Relaxed structures: NaLiBa2Nb4O12

Hydrostatic pressure was applied to NaLiBa2Nb4O12. The atoms and the lattice relaxed at each pressure.

NaLiBa2Nb4O12 (I4/mmm), unstable to distortion according to a learned potential, relaxed in PBEsol (Quantum ESPRESSO) (doubtful: two programs disagree under PBEsol):
{"group": "I4/mmm", "cell": {"a": 8.016, "c": 8.044}, "sites": [["Ba", "4c", 0, 0.5, 0], ["Li", "2a", 0, 0, 0], ["Na", "2b", 0, 0, 0.5], ["Nb", "8f", 0.25, 0.25, 0.25], ["O", "8h", 0.2437, 0.2437, 0], ["O", "16n", 0, 0.2512, 0.255]]}

NaLiBa2Nb4O12 (I4/mmm), at 3 GPa, relaxed in r2SCAN (VASP):
{"group": "I4/mmm", "cell": {"a": 7.98, "c": 8.004}, "sites": [["Ba", "4c", 0, 0.5, 0], ["Li", "2a", 0, 0, 0], ["Na", "2b", 0, 0, 0.5], ["Nb", "8f", 0.25, 0.25, 0.25], ["O", "8h", 0.2277, 0.2277, 0], ["O", "16n", 0, 0.2508, 0.2689]]}

NaLiBa2Nb4O12 (I4/mmm), at 3 GPa, relaxed in PBEsol (Quantum ESPRESSO):
{"group": "I4/mmm", "cell": {"a": 7.962, "c": 7.984}, "sites": [["Ba", "4c", 0, 0.5, 0], ["Li", "2a", 0, 0, 0], ["Na", "2b", 0, 0, 0.5], ["Nb", "8f", 0.25, 0.25, 0.25], ["O", "8h", 0.2306, 0.2306, 0], ["O", "16n", 0, 0.2509, 0.2662]]}

NaLiBa2Nb4O12 (I4/mmm), at 6 GPa, relaxed in r2SCAN (VASP):
{"group": "I4/mmm", "cell": {"a": 7.935, "c": 7.947}, "sites": [["Ba", "4c", 0, 0.5, 0], ["Li", "2a", 0, 0, 0], ["Na", "2b", 0, 0, 0.5], ["Nb", "8f", 0.25, 0.25, 0.25], ["O", "8h", 0.2222, 0.2222, 0], ["O", "16n", 0, 0.2504, 0.2735]]}

NaLiBa2Nb4O12 (I4/mmm), at 6 GPa, relaxed in PBEsol (Quantum ESPRESSO):
{"group": "I4/mmm", "cell": {"a": 7.916, "c": 7.926}, "sites": [["Ba", "4c", 0, 0.5, 0], ["Li", "2a", 0, 0, 0], ["Na", "2b", 0, 0, 0.5], ["Nb", "8f", 0.25, 0.25, 0.25], ["O", "8h", 0.2239, 0.2239, 0], ["O", "16n", 0, 0.2504, 0.2718]]}

NaLiBa2Nb4O12 (I4/mmm), at 9 GPa, relaxed in r2SCAN (VASP) (doubtful: two programs disagree under PBEsol):
{"group": "I4/mmm", "cell": {"a": 7.893, "c": 7.892}, "sites": [["Ba", "4c", 0, 0.5, 0], ["Li", "2a", 0, 0, 0], ["Na", "2b", 0, 0, 0.5], ["Nb", "8f", 0.25, 0.25, 0.25], ["O", "8h", 0.2178, 0.2178, 0], ["O", "16n", 0, 0.2499, 0.2772]]}

NaLiBa2Nb4O12 (I4/mmm), at 9 GPa, relaxed in PBEsol (Quantum ESPRESSO) (doubtful: two programs disagree under PBEsol):
{"group": "I4/mmm", "cell": {"a": 7.873, "c": 7.87}, "sites": [["Ba", "4c", 0, 0.5, 0], ["Li", "2a", 0, 0, 0], ["Na", "2b", 0, 0, 0.5], ["Nb", "8f", 0.25, 0.25, 0.25], ["O", "8h", 0.2187, 0.2187, 0], ["O", "16n", 0, 0.2499, 0.276]]}
